Relaxed structures from a DFT study of these cases:
- atomic C on the Ir(111) surface; 1.7 C atoms/nm²
- subsurface interstitial C under the Ir(111) surface; 1.7 C atoms/nm²
- inward diffusion of C at the Ir(111) surface; 1.7 C atoms/nm²
- outward diffusion of C at the Ir(111) surface; 1.7 C atoms/nm²
- the transition state for diffusion of C into the Ir(111) surface; 1.7 C atoms/nm²

They can include metastable forms, forms that only their symmetry keeps from distorting, and reference structures, such as a clean host or a free molecule. Many lattices were held, and may come from another functional. Learned potentials proposed many of the starting structures, and made any amorphous part.

A slab (1 C and 54 Ir atoms), relaxed in rev-vdW-DF2 with the first 18 atoms held:
55
Lattice="8.1915 0 0 -4.0958 7.0941 0 0 0 24.6" pbc="T T F"
Ir 1.365 0.788 5.5
Ir 4.096 0.788 5.5
Ir 6.826 0.788 5.5
Ir 0 3.153 5.5
Ir 2.731 3.153 5.5
Ir 5.461 3.153 5.5
Ir -1.365 5.518 5.5
Ir 1.365 5.518 5.5
Ir 4.096 5.518 5.5
Ir 0 0 7.73
Ir 2.731 0 7.73
Ir 5.461 0 7.73
Ir -1.365 2.365 7.73
Ir 1.365 2.365 7.73
Ir 4.096 2.365 7.73
Ir -2.73 4.729 7.73
Ir 0 4.729 7.73
Ir 2.73 4.729 7.73
Ir 0 1.575 9.934
Ir 2.728 1.575 9.942
Ir 5.463 1.575 9.942
Ir -1.364 3.942 9.935
Ir 1.364 3.942 9.936
Ir 4.096 3.944 9.942
Ir -2.733 6.307 9.934
Ir 0 6.304 9.935
Ir 2.732 6.307 9.934
Ir 1.368 0.791 12.169
Ir 4.095 0.786 12.171
Ir 6.822 0.791 12.169
Ir 0 3.155 12.168
Ir 2.728 3.154 12.172
Ir 5.462 3.154 12.17
Ir -1.364 5.517 12.169
Ir 1.363 5.517 12.169
Ir 4.095 5.513 12.169
Ir 2.714 0.001 14.394
Ir 5.475 0 14.394
Ir 8.19 0.001 14.36
Ir 1.357 2.351 14.395
Ir 4.095 2.365 14.369
Ir 6.833 2.352 14.394
Ir -0.001 4.729 14.381
Ir 2.738 4.743 14.395
Ir 5.452 4.743 14.394
Ir 2.771 1.6 16.559
Ir 5.419 1.6 16.559
Ir -0.001 1.669 16.635
Ir -1.37 3.94 16.573
Ir 1.368 3.94 16.573
Ir 4.095 3.894 16.559
Ir -2.653 6.261 16.635
Ir -0.001 6.31 16.573
Ir 2.65 6.261 16.635
C 8.19 0.001 17.638

A slab (1 C and 54 Ir atoms), relaxed in rev-vdW-DF2 with the first 18 atoms held:
55
Lattice="8.1915 0 0 -4.0958 7.0941 0 0 0 24.6" pbc="T T F"
Ir 1.365 0.788 5.5
Ir 4.096 0.788 5.5
Ir 6.826 0.788 5.5
Ir 0 3.153 5.5
Ir 2.731 3.153 5.5
Ir 5.461 3.153 5.5
Ir -1.365 5.518 5.5
Ir 1.365 5.518 5.5
Ir 4.096 5.518 5.5
Ir 0 0 7.73
Ir 2.731 0 7.73
Ir 5.461 0 7.73
Ir -1.365 2.365 7.73
Ir 1.365 2.365 7.73
Ir 4.096 2.365 7.73
Ir -2.73 4.729 7.73
Ir 0 4.729 7.73
Ir 2.73 4.729 7.73
Ir -0.005 1.58 9.946
Ir 2.736 1.58 9.946
Ir 5.461 1.576 9.934
Ir -1.365 3.942 9.934
Ir 1.366 3.944 9.933
Ir 4.096 3.942 9.934
Ir -2.73 6.3 9.946
Ir 0.003 6.305 9.933
Ir 2.729 6.305 9.933
Ir 1.366 0.789 12.13
Ir 4.096 0.787 12.175
Ir 6.827 0.787 12.175
Ir 0.001 3.154 12.175
Ir 2.73 3.154 12.175
Ir 5.462 3.153 12.165
Ir -1.364 5.519 12.175
Ir 1.366 5.518 12.171
Ir 4.096 5.518 12.175
Ir -1.357 2.361 14.385
Ir 1.367 2.368 14.377
Ir 4.09 2.361 14.385
Ir -2.73 4.738 14.385
Ir 0.012 4.736 14.392
Ir 2.72 4.736 14.393
Ir -1.361 7.092 14.377
Ir 1.366 7.081 14.392
Ir 4.094 7.093 14.377
Ir -0.001 1.579 16.556
Ir 2.737 1.578 16.556
Ir 5.464 1.622 16.561
Ir -1.403 3.918 16.561
Ir 4.138 3.918 16.561
Ir -2.728 6.301 16.556
Ir 1.368 3.84 16.68
Ir -0.084 6.355 16.68
Ir 2.821 6.357 16.681
C 1.368 5.517 17.658

A slab (1 C and 54 Ir atoms), relaxed in rev-vdW-DF2 with the first 18 atoms held:
55
Lattice="8.1915 0 0 -4.0958 7.0941 0 0 0 24.6" pbc="T T F"
Ir 1.365 0.788 5.5
Ir 4.096 0.788 5.5
Ir 6.826 0.788 5.5
Ir 0 3.153 5.5
Ir 2.731 3.153 5.5
Ir 5.461 3.153 5.5
Ir -1.365 5.518 5.5
Ir 1.365 5.518 5.5
Ir 4.096 5.518 5.5
Ir 0 0 7.73
Ir 2.731 0 7.73
Ir 5.461 0 7.73
Ir -1.365 2.365 7.73
Ir 1.365 2.365 7.73
Ir 4.096 2.365 7.73
Ir -2.73 4.729 7.73
Ir 0 4.729 7.73
Ir 2.73 4.729 7.73
Ir -0.002 1.577 9.942
Ir 2.731 1.567 9.94
Ir 5.463 1.577 9.942
Ir -1.365 3.939 9.942
Ir 1.363 3.939 9.93
Ir 4.098 3.939 9.93
Ir -2.722 6.31 9.94
Ir -0.008 6.31 9.94
Ir 2.731 6.308 9.93
Ir 2.73 3.126 12.131
Ir 1.342 5.531 12.132
Ir 4.119 5.531 12.132
Ir 1.361 0.79 12.195
Ir 4.1 0.79 12.195
Ir 6.826 0.783 12.184
Ir 0.004 3.155 12.184
Ir 5.457 3.155 12.184
Ir -1.365 5.512 12.195
Ir 2.73 4.729 14.199
Ir 2.731 -0.001 14.426
Ir -1.365 2.364 14.4
Ir 1.376 2.379 14.409
Ir 4.085 2.379 14.409
Ir 0.018 4.731 14.409
Ir 5.443 4.731 14.409
Ir 1.373 7.077 14.409
Ir 4.089 7.077 14.41
C 2.729 4.731 16.127
Ir 0.002 1.575 16.579
Ir 2.731 1.564 16.605
Ir 5.459 1.573 16.58
Ir -1.364 3.944 16.579
Ir -2.719 6.311 16.605
Ir -0.01 6.311 16.605
Ir 1.195 3.84 16.902
Ir 4.268 3.841 16.896
Ir 2.733 6.504 16.905

A slab (1 C and 54 Ir atoms), relaxed in rev-vdW-DF2 with the first 18 atoms held:
55
Lattice="8.1915 0 0 -4.0958 7.0941 0 0 0 24.6" pbc="T T F"
Ir 1.365 0.788 5.5
Ir 4.096 0.788 5.5
Ir 6.826 0.788 5.5
Ir 0 3.153 5.5
Ir 2.731 3.153 5.5
Ir 5.461 3.153 5.5
Ir -1.365 5.518 5.5
Ir 1.365 5.518 5.5
Ir 4.096 5.518 5.5
Ir 0 0 7.73
Ir 2.731 0 7.73
Ir 5.461 0 7.73
Ir -1.365 2.365 7.73
Ir 1.365 2.365 7.73
Ir 4.096 2.365 7.73
Ir -2.73 4.729 7.73
Ir 0 4.729 7.73
Ir 2.73 4.729 7.73
Ir 0 1.575 9.934
Ir 2.732 1.576 9.937
Ir 5.46 1.576 9.937
Ir -1.366 3.942 9.934
Ir 1.366 3.942 9.934
Ir 4.096 3.94 9.942
Ir -2.729 6.307 9.942
Ir 0 6.307 9.937
Ir 2.729 6.307 9.942
Ir 0 3.153 12.147
Ir 1.363 0.782 12.168
Ir 4.096 0.788 12.169
Ir 6.828 0.782 12.168
Ir 2.735 3.158 12.168
Ir 5.457 3.158 12.168
Ir -1.372 5.519 12.168
Ir 1.371 5.519 12.168
Ir 4.096 5.518 12.188
Ir 1.412 2.338 14.349
Ir 6.779 2.338 14.349
Ir 0 4.783 14.349
Ir 4.095 2.368 14.411
Ir 2.738 4.735 14.399
Ir 5.452 4.734 14.399
Ir -1.369 7.092 14.412
Ir 1.366 7.093 14.411
Ir 4.095 7.086 14.399
C -0.001 3.152 15.711
Ir 2.74 1.57 16.596
Ir 5.45 1.571 16.596
Ir 4.095 3.908 16.586
Ir -2.703 6.323 16.586
Ir 0 6.317 16.597
Ir 2.701 6.323 16.587
Ir -0.001 1.434 16.766
Ir -1.49 4.012 16.764
Ir 1.488 4.011 16.764

A slab (1 C and 54 Ir atoms), relaxed in rev-vdW-DF2 with the first 18 atoms held:
55
Lattice="8.1915 0 0 -4.0958 7.0941 0 0 0 24.6" pbc="T T F"
Ir 1.365 0.788 5.5
Ir 4.096 0.788 5.5
Ir 6.826 0.788 5.5
Ir 0 3.153 5.5
Ir 2.731 3.153 5.5
Ir 5.461 3.153 5.5
Ir -1.365 5.518 5.5
Ir 1.365 5.518 5.5
Ir 4.096 5.518 5.5
Ir 0 0 7.73
Ir 2.731 0 7.73
Ir 5.461 0 7.73
Ir -1.365 2.365 7.73
Ir 1.365 2.365 7.73
Ir 4.096 2.365 7.73
Ir -2.73 4.729 7.73
Ir 0 4.729 7.73
Ir 2.73 4.729 7.73
Ir 0.004 1.576 9.942
Ir 2.727 1.576 9.942
Ir 5.461 1.577 9.906
Ir -1.363 3.945 9.942
Ir 1.365 3.941 9.937
Ir 4.094 3.945 9.942
Ir -2.731 6.306 9.948
Ir -0.002 6.303 9.942
Ir 2.733 6.303 9.942
Ir 4.115 0.8 12.138
Ir 6.807 0.8 12.138
Ir 5.461 3.131 12.138
Ir 1.365 0.798 12.171
Ir 0.001 3.154 12.184
Ir 2.729 3.154 12.184
Ir -1.357 5.513 12.171
Ir 1.365 5.517 12.185
Ir 4.087 5.513 12.171
Ir 2.78 0.029 14.397
Ir 5.461 0.007 14.394
Ir 8.141 0.029 14.397
Ir 1.365 2.374 14.427
Ir 4.102 2.362 14.394
Ir 6.82 2.362 14.394
Ir 0.008 4.725 14.427
Ir 2.723 4.726 14.427
Ir 5.461 4.672 14.397
C -2.731 6.306 15.512
Ir -0.007 1.603 16.641
Ir 2.737 1.603 16.641
Ir 5.46 1.577 16.576
Ir -1.347 3.924 16.642
Ir 1.365 3.942 16.608
Ir 4.077 3.924 16.641
Ir 0.025 6.299 16.641
Ir 2.705 6.3 16.642
Ir -2.733 6.308 17.345

A slab (1 C and 54 Ir atoms), relaxed in rev-vdW-DF2 with the first 18 atoms held:
55
Lattice="8.1915 0 0 -4.0958 7.0941 0 0 0 24.6" pbc="T T F"
Ir 1.365 0.788 5.5
Ir 4.096 0.788 5.5
Ir 6.826 0.788 5.5
Ir 0 3.153 5.5
Ir 2.731 3.153 5.5
Ir 5.461 3.153 5.5
Ir -1.365 5.518 5.5
Ir 1.365 5.518 5.5
Ir 4.096 5.518 5.5
Ir 0 0 7.73
Ir 2.731 0 7.73
Ir 5.461 0 7.73
Ir -1.365 2.365 7.73
Ir 1.365 2.365 7.73
Ir 4.096 2.365 7.73
Ir -2.73 4.729 7.73
Ir 0 4.729 7.73
Ir 2.73 4.729 7.73
Ir -0.015 1.585 9.914
Ir 2.73 1.585 9.929
Ir 5.476 1.585 9.914
Ir -1.365 3.924 9.914
Ir -2.737 6.302 9.929
Ir 0.006 6.302 9.929
Ir 1.366 3.942 9.952
Ir 4.095 3.942 9.952
Ir 2.73 6.305 9.952
Ir 1.248 0.856 12.135
Ir 4.213 0.856 12.135
Ir -1.365 5.382 12.135
Ir 6.827 0.778 12.224
Ir 0.009 3.158 12.224
Ir 2.731 3.163 12.207
Ir 5.453 3.158 12.224
Ir 1.374 5.512 12.207
Ir 4.087 5.512 12.207
C 2.731 0 13.033
Ir 2.731 4.73 14.441
Ir -1.365 2.364 14.477
Ir 1.372 2.359 14.461
Ir 4.091 2.359 14.462
Ir -2.727 4.737 14.461
Ir -0.001 4.737 14.461
Ir -4.088 7.092 14.461
Ir 1.358 7.092 14.461
Ir 2.731 0.001 14.923
Ir 0.023 1.563 16.651
Ir 5.439 1.563 16.651
Ir 1.368 3.942 16.657
Ir 4.094 3.942 16.657
Ir -1.365 3.967 16.651
Ir 2.73 6.302 16.657
Ir 2.73 1.708 16.801
Ir -2.845 6.241 16.799
Ir 0.114 6.24 16.8

A slab (1 C and 54 Ir atoms), relaxed in rev-vdW-DF2 with the first 18 atoms held:
55
Lattice="8.1915 0 0 -4.0958 7.0941 0 0 0 24.6" pbc="T T F"
Ir 1.365 0.788 5.5
Ir 4.096 0.788 5.5
Ir 6.826 0.788 5.5
Ir 0 3.153 5.5
Ir 2.731 3.153 5.5
Ir 5.461 3.153 5.5
Ir -1.365 5.518 5.5
Ir 1.365 5.518 5.5
Ir 4.096 5.518 5.5
Ir 0 0 7.73
Ir 2.731 0 7.73
Ir 5.461 0 7.73
Ir -1.365 2.365 7.73
Ir 1.365 2.365 7.73
Ir 4.096 2.365 7.73
Ir -2.73 4.729 7.73
Ir 0 4.729 7.73
Ir 2.73 4.729 7.73
Ir -0.039 1.599 9.913
Ir 2.77 1.599 9.913
Ir 5.461 1.575 9.95
Ir -1.364 3.941 9.95
Ir -2.73 6.26 9.913
Ir 1.366 3.941 9.957
Ir 4.095 3.942 9.95
Ir 0.001 6.306 9.957
Ir 2.731 6.306 9.957
Ir 1.365 0.788 11.908
Ir 4.099 0.789 12.208
Ir 6.822 0.789 12.209
Ir -0.002 3.156 12.208
Ir 2.732 3.156 12.208
Ir 5.461 3.153 12.223
Ir -1.364 5.514 12.208
Ir 1.366 5.518 12.206
Ir 4.094 5.515 12.208
C 1.364 0.789 13.789
Ir 5.46 0.003 14.449
Ir -0.003 4.729 14.449
Ir 2.732 4.729 14.449
Ir 4.103 2.37 14.46
Ir 6.818 2.37 14.46
Ir 5.46 4.721 14.46
Ir 1.365 2.532 14.584
Ir -1.221 7.011 14.584
Ir 3.95 7.011 14.584
Ir -0.011 1.583 16.695
Ir 2.739 1.584 16.695
Ir 5.46 1.575 16.656
Ir -1.364 3.944 16.656
Ir 4.092 3.944 16.656
Ir -2.732 6.296 16.695
Ir 1.364 3.977 16.753
Ir 0.029 6.29 16.754
Ir 2.7 6.29 16.754

A slab (1 C and 54 Ir atoms), relaxed in rev-vdW-DF2 with the first 18 atoms held:
55
Lattice="8.1915 0 0 -4.0958 7.0941 0 0 0 24.6" pbc="T T F"
Ir 1.365 0.788 5.5
Ir 4.096 0.788 5.5
Ir 6.826 0.788 5.5
Ir 0 3.153 5.5
Ir 2.731 3.153 5.5
Ir 5.461 3.153 5.5
Ir -1.365 5.518 5.5
Ir 1.365 5.518 5.5
Ir 4.096 5.518 5.5
Ir 0 0 7.73
Ir 2.731 0 7.73
Ir 5.461 0 7.73
Ir -1.365 2.365 7.73
Ir 1.365 2.365 7.73
Ir 4.096 2.365 7.73
Ir -2.73 4.729 7.73
Ir 0 4.729 7.73
Ir 2.73 4.729 7.73
Ir 0.003 1.578 9.938
Ir 2.726 1.575 9.935
Ir 5.455 1.573 9.943
Ir -1.362 3.943 9.938
Ir 1.367 3.942 9.937
Ir 4.094 3.943 9.937
Ir -2.729 6.307 9.939
Ir -0.003 6.303 9.935
Ir 2.731 6.304 9.937
Ir 1.356 0.788 12.178
Ir 4.094 0.788 12.173
Ir 6.818 0.792 12.153
Ir 2.734 3.147 12.17
Ir 5.46 3.145 12.153
Ir 0.001 3.154 12.174
Ir -1.37 5.511 12.178
Ir 1.362 5.524 12.17
Ir 4.087 5.513 12.16
Ir 2.704 4.713 14.346
Ir 0.023 0.016 14.399
Ir 2.748 0.01 14.374
Ir 5.459 0.02 14.384
Ir -1.359 2.368 14.383
Ir 1.381 2.366 14.408
Ir 4.112 2.352 14.383
Ir -2.706 4.742 14.399
Ir 0.009 4.743 14.408
C 4.589 5.803 15.953
Ir 0.03 1.617 16.609
Ir 2.734 1.618 16.589
Ir 5.513 1.607 16.568
Ir -1.315 3.947 16.609
Ir 4.107 3.88 16.622
Ir 1.396 3.959 16.584
Ir 0.038 6.287 16.589
Ir 2.683 6.347 16.623
Ir -2.437 6.475 17.275

A slab (1 C and 54 Ir atoms), relaxed in rev-vdW-DF2 with the first 18 atoms held:
55
Lattice="8.1915 0 0 -4.0958 7.0941 0 0 0 24.6" pbc="T T F"
Ir 1.365 0.788 5.5
Ir 4.096 0.788 5.5
Ir 6.826 0.788 5.5
Ir 0 3.153 5.5
Ir 2.731 3.153 5.5
Ir 5.461 3.153 5.5
Ir -1.365 5.518 5.5
Ir 1.365 5.518 5.5
Ir 4.096 5.518 5.5
Ir 0 0 7.73
Ir 2.731 0 7.73
Ir 5.461 0 7.73
Ir -1.365 2.365 7.73
Ir 1.365 2.365 7.73
Ir 4.096 2.365 7.73
Ir -2.73 4.729 7.73
Ir 0 4.729 7.73
Ir 2.73 4.729 7.73
Ir 0 1.579 9.936
Ir 2.73 1.577 9.91
Ir 5.461 1.578 9.936
Ir -1.365 3.941 9.933
Ir 1.363 3.94 9.936
Ir 4.097 3.94 9.936
Ir -2.729 6.305 9.936
Ir -0.002 6.305 9.936
Ir 2.731 6.306 9.937
Ir 1.291 0.745 12.127
Ir 4.17 0.745 12.128
Ir 2.73 3.239 12.128
Ir 6.826 0.791 12.196
Ir -0.022 3.166 12.186
Ir 5.483 3.165 12.186
Ir -1.365 5.492 12.186
Ir 1.363 5.517 12.196
Ir 4.098 5.516 12.196
C 2.73 1.576 13.317
Ir 6.826 2.358 14.426
Ir 0.005 4.733 14.426
Ir 2.731 4.749 14.444
Ir 5.455 4.732 14.427
Ir 1.38 7.086 14.444
Ir 4.08 7.086 14.444
Ir 1.292 2.407 14.516
Ir 4.167 2.407 14.516
Ir -1.366 7.01 14.516
Ir 5.471 1.564 16.65
Ir -1.365 3.942 16.621
Ir 1.371 3.959 16.65
Ir -2.748 6.304 16.65
Ir 2.73 6.308 16.647
Ir -0.012 1.564 16.65
Ir 2.73 1.577 16.674
Ir 4.089 3.958 16.65
Ir 0.016 6.303 16.65
